Relaxed structures: P63/mmc BaAgP(0001) on C2/c BiO2(111)

6 cells of BaAgP(0001) on 2 of BiO2(111), with [1-100] along [01-1]; the film is strained by +1.1% and −3.9% in the plane and +1.4% along its normal. The learned potential PET-MAD placed the film on the substrate, for up to three pairs of terminations. DFT then relaxed up to 6 Å on each side of the interface, with the rest of the substrate held and the rest of the film rigid, and the same atoms of each slab alone.

The interface (30 Ag, 30 Ba, 48 Bi, 96 O and 30 P atoms), relaxed in r2SCAN+rVV10:
234
Lattice="-0.3622 7.5821 0 -13.393 0 0 0 0 57.6" pbc="T T F"
O -12.401 4.728 7.242
O -5.705 4.728 7.242
O -9.027 3.745 7.434
O -2.331 3.745 7.434
O -13.049 1.889 7.684
O -6.353 1.889 7.684
O -8.824 0.092 8.027
O -2.128 0.092 8.027
Bi -7.164 3.757 8.314
Bi -0.468 3.757 8.314
O -11.895 7.317 8.266
O -5.198 7.317 8.266
Bi -10.135 1.812 8.433
Bi -3.438 1.812 8.433
Bi -10.836 5.417 8.525
Bi -4.139 5.417 8.525
Bi -6.846 0.064 8.583
Bi -0.15 0.064 8.583
O -7.606 5.639 9.297
O -0.909 5.639 9.297
O -8.288 2.527 9.619
O -1.591 2.527 9.619
O -11.911 3.647 9.667
O -5.215 3.647 9.667
O -13.351 0.521 10.578
O -6.654 0.521 10.578
O -10.201 1.213 10.581
O -3.505 1.213 10.581
O -11.394 5.986 10.905
O -4.698 5.986 10.905
Bi -8.393 2.181 11.734
Bi -1.696 2.181 11.734
O -9.719 3.929 11.682
O -3.022 3.929 11.682
Bi -11.584 0.25 11.788
Bi -4.888 0.25 11.788
Bi -11.792 4.028 11.761
Bi -5.096 4.028 11.761
O -7.168 4.139 11.798
O -0.471 4.139 11.798
Bi -8.482 5.876 11.806
Bi -1.786 5.876 11.806
O -12.218 2.095 12.564
O -5.521 2.095 12.564
O -13.37 6.814 12.902
O -6.673 6.814 12.902
O -9.886 0.025 13.049
O -3.19 0.025 13.049
O -11.66 4.617 13.793
O -4.964 4.617 13.793
O -8.539 5.412 13.94
O -1.842 5.412 13.94
O -9.329 2.547 14.278
O -2.632 2.547 14.278
O -7.7 0.49 15.035
O -1.003 0.49 15.035
Bi -13.425 6.344 15.033
Bi -6.728 6.344 15.033
Bi -9.777 0.61 15.079
Bi -3.081 0.61 15.079
O -11.855 0.73 15.122
O -5.158 0.73 15.122
Bi -13.188 2.458 15.124
Bi -6.492 2.458 15.124
Bi -9.958 4.401 15.079
Bi -3.262 4.401 15.079
O -10.588 6.254 15.879
O -3.891 6.254 15.879
O -11.378 3.39 16.217
O -4.681 3.39 16.217
O -8.256 4.184 16.364
O -1.56 4.184 16.364
O -9.668 1.194 17.108
O -2.972 1.194 17.108
O -13.243 1.988 17.255
O -6.547 1.988 17.255
O -7.699 6.706 17.593
O -1.002 6.706 17.593
Bi -11.433 2.92 18.348
Bi -4.736 2.92 18.348
Bi -7.966 0.977 18.394
Bi -1.27 0.977 18.394
O -12.766 4.648 18.351
O -6.07 4.648 18.351
Bi -8.147 4.768 18.394
Bi -1.451 4.768 18.394
O -10.225 4.888 18.437
O -3.528 4.888 18.437
Bi -11.559 6.616 18.44
Bi -4.862 6.616 18.44
O -8.596 2.83 19.194
O -1.899 2.83 19.194
O -9.748 7.548 19.532
O -3.051 7.548 19.532
O -12.961 0.76 19.68
O -6.264 0.76 19.68
O -8.038 5.352 20.423
O -1.342 5.352 20.423
O -11.613 6.146 20.571
O -4.917 6.146 20.571
O -12.403 3.282 20.908
O -5.707 3.282 20.908
O -10.804 1.224 21.64
Bi -6.324 5.115 21.647
O -4.104 1.185 21.685
Bi -12.892 1.346 21.689
Bi -6.165 1.367 21.708
Bi -13.032 5.146 21.743
Bi -9.869 7.069 21.671
Bi -3.084 7.068 21.677
O -8.233 1.459 21.818
Bi -9.645 3.171 21.763
Bi -2.957 3.168 21.849
O -1.567 1.455 21.852
O -6.912 6.947 22.543
O -13.663 7.013 22.475
O -7.764 4.116 22.799
O -1.1 4.082 22.832
O -4.601 4.861 22.838
O -11.295 4.955 23.003
O -12.681 1.99 23.707
O -5.996 1.781 23.78
O -9.694 2.798 23.906
O -3.138 2.881 24.029
O -10.632 7.479 24.084
O -3.905 7.277 24.206
O -13.38 5.46 24.738
Bi -7.625 7.134 24.713
Bi -7.792 3.601 24.837
Bi -0.679 3.438 24.855
Bi -4.327 5.156 24.912
O -6.423 5.397 24.94
Bi -10.97 1.572 25.03
Bi -11.187 5.56 25.096
Bi -4.244 1.434 25.157
O -8.942 5.325 25.197
Bi -1.258 7.07 25.427
O -11.919 3.282 25.88
O -5.789 0.327 26.176
O -12.321 0.391 26.256
O -5.011 3.05 26.308
O -2.61 1.315 26.434
O -2.052 5.395 26.443
O -9.531 1.66 26.596
Ba -7.071 1.851 27.754
Ba -2.849 3.389 27.807
Ba -11.588 2.065 28.169
Ag -7.327 4.958 30.288
Ag -4.876 1.12 30.428
Ag -11.798 4.993 30.357
Ag -9.351 1.094 30.499
Ag -0.529 1.117 30.487
Ag -2.865 5.067 30.513
P -9.512 3.633 30.582
P -5.074 3.639 30.576
P -0.584 3.647 30.621
P -7.466 7.455 30.68
P -11.947 7.459 30.802
P -3.04 7.494 30.86
Ba -7.235 2.425 32.736
Ba -9.646 6.158 32.747
Ba -11.716 2.435 32.764
Ba -2.793 2.456 32.774
Ba -5.233 6.177 32.76
Ba -0.715 6.185 32.794
P -9.39 1.14 35.114
P -4.926 1.14 35.114
P -0.461 1.14 35.114
Ag -9.531 3.674 35.113
Ag -5.066 3.674 35.113
Ag -0.602 3.674 35.113
P -11.803 4.931 35.114
P -7.339 4.931 35.114
P -2.874 4.931 35.114
Ag -11.944 7.465 35.113
Ag -7.48 7.465 35.113
Ag -3.015 7.465 35.113
Ba -11.698 2.41 37.361
Ba -7.234 2.41 37.361
Ba -2.77 2.41 37.361
Ba -9.647 6.201 37.361
Ba -5.183 6.201 37.361
Ba -0.719 6.201 37.361
Ag -9.402 1.146 39.609
Ag -4.938 1.146 39.609
Ag -0.474 1.146 39.609
P -9.543 3.68 39.61
P -5.079 3.68 39.61
P -0.615 3.68 39.61
Ag -11.816 4.937 39.609
Ag -7.351 4.937 39.609
Ag -2.887 4.937 39.609
P -11.957 7.471 39.61
P -7.492 7.471 39.61
P -3.028 7.471 39.61
Ba -11.698 2.41 41.858
Ba -7.234 2.41 41.858
Ba -2.77 2.41 41.858
Ba -9.647 6.201 41.858
Ba -5.183 6.201 41.858
Ba -0.719 6.201 41.858
P -9.39 1.14 44.106
P -4.926 1.14 44.106
P -0.461 1.14 44.106
Ag -9.531 3.674 44.105
Ag -5.066 3.674 44.105
Ag -0.602 3.674 44.105
P -11.803 4.931 44.106
P -7.339 4.931 44.106
P -2.874 4.931 44.106
Ag -11.944 7.465 44.105
Ag -7.48 7.465 44.105
Ag -3.015 7.465 44.105
Ba -9.64 6.253 46.344
Ba -5.175 6.253 46.344
Ba -0.711 6.253 46.344
Ba -11.708 2.362 46.359
Ba -7.244 2.362 46.359
Ba -2.78 2.362 46.359
P -9.554 3.717 48.356
P -5.089 3.717 48.356
P -0.625 3.717 48.356
Ag -11.808 4.826 48.528
Ag -7.344 4.826 48.528
Ag -2.879 4.826 48.528
Ag -9.384 1.286 48.796
Ag -4.92 1.286 48.796
Ag -0.455 1.286 48.796
P -11.921 7.468 48.765
P -7.457 7.468 48.765
P -2.993 7.468 48.765
Ba -9.628 6.091 50.471
Ba -5.163 6.091 50.471
Ba -0.699 6.091 50.471

The strained slab of P63/mmc BaAgP(0001) alone (30 Ag, 30 Ba and 30 P atoms), relaxed in r2SCAN+rVV10:
90
Lattice="-0.3622 7.5821 0 -13.393 0 0 0 0 35.84" pbc="T T F"
Ba -11.596 2.225 7.064
Ba -7.132 2.225 7.064
Ba -2.668 2.225 7.064
P -9.422 3.609 8.735
P -4.958 3.609 8.735
P -0.493 3.609 8.735
Ag -11.71 5.003 8.737
Ag -7.245 5.002 8.737
Ag -2.782 5.003 8.737
Ag -9.306 0.968 8.998
Ag -4.841 0.967 8.998
Ag -0.377 0.968 8.998
P -11.877 7.44 9.164
P -7.413 7.44 9.164
P -2.948 7.44 9.164
Ba -11.604 2.394 11.191
Ba -7.14 2.394 11.191
Ba -2.676 2.395 11.191
Ba -9.57 6.083 11.155
Ba -5.106 6.084 11.155
Ba -0.641 6.084 11.155
P -9.301 1.078 13.425
P -4.836 1.078 13.425
P -0.372 1.078 13.425
Ag -9.442 3.612 13.424
Ag -4.977 3.612 13.424
Ag -0.513 3.612 13.424
P -11.714 4.869 13.425
P -7.25 4.869 13.425
P -2.785 4.869 13.425
Ag -11.855 7.403 13.424
Ag -7.391 7.403 13.424
Ag -2.926 7.403 13.424
Ba -11.609 2.349 15.672
Ba -7.145 2.349 15.672
Ba -2.681 2.349 15.672
Ba -9.558 6.14 15.672
Ba -5.094 6.14 15.672
Ba -0.63 6.14 15.672
Ag -9.313 1.085 17.92
Ag -4.849 1.085 17.92
Ag -0.384 1.085 17.92
P -9.454 3.618 17.921
P -4.99 3.618 17.921
P -0.525 3.618 17.921
Ag -11.726 4.876 17.92
Ag -7.262 4.876 17.92
Ag -2.798 4.876 17.92
P -11.867 7.41 17.921
P -7.403 7.41 17.921
P -2.939 7.41 17.921
Ba -11.609 2.349 20.169
Ba -7.145 2.349 20.169
Ba -2.68 2.349 20.169
Ba -9.558 6.14 20.169
Ba -5.094 6.14 20.169
Ba -0.629 6.14 20.169
P -9.301 1.078 22.417
P -4.836 1.078 22.417
P -0.372 1.078 22.417
Ag -9.442 3.612 22.416
Ag -4.977 3.612 22.416
Ag -0.513 3.612 22.416
P -11.714 4.869 22.417
P -7.25 4.869 22.417
P -2.785 4.869 22.417
Ag -11.855 7.403 22.416
Ag -7.391 7.403 22.416
Ag -2.926 7.403 22.416
Ba -11.619 2.3 24.67
Ba -7.155 2.3 24.67
Ba -2.69 2.3 24.67
Ba -9.55 6.191 24.655
Ba -5.086 6.191 24.655
Ba -0.622 6.191 24.655
P -9.464 3.656 26.667
P -5 3.656 26.667
P -0.536 3.656 26.667
Ag -11.719 4.764 26.839
Ag -7.254 4.764 26.839
Ag -2.79 4.764 26.839
Ag -9.295 1.225 27.107
Ag -4.83 1.225 27.107
Ag -0.366 1.225 27.107
P -11.832 7.406 27.076
P -7.368 7.406 27.076
P -2.903 7.406 27.076
Ba -9.539 6.03 28.783
Ba -5.074 6.03 28.783
Ba -0.61 6.03 28.783
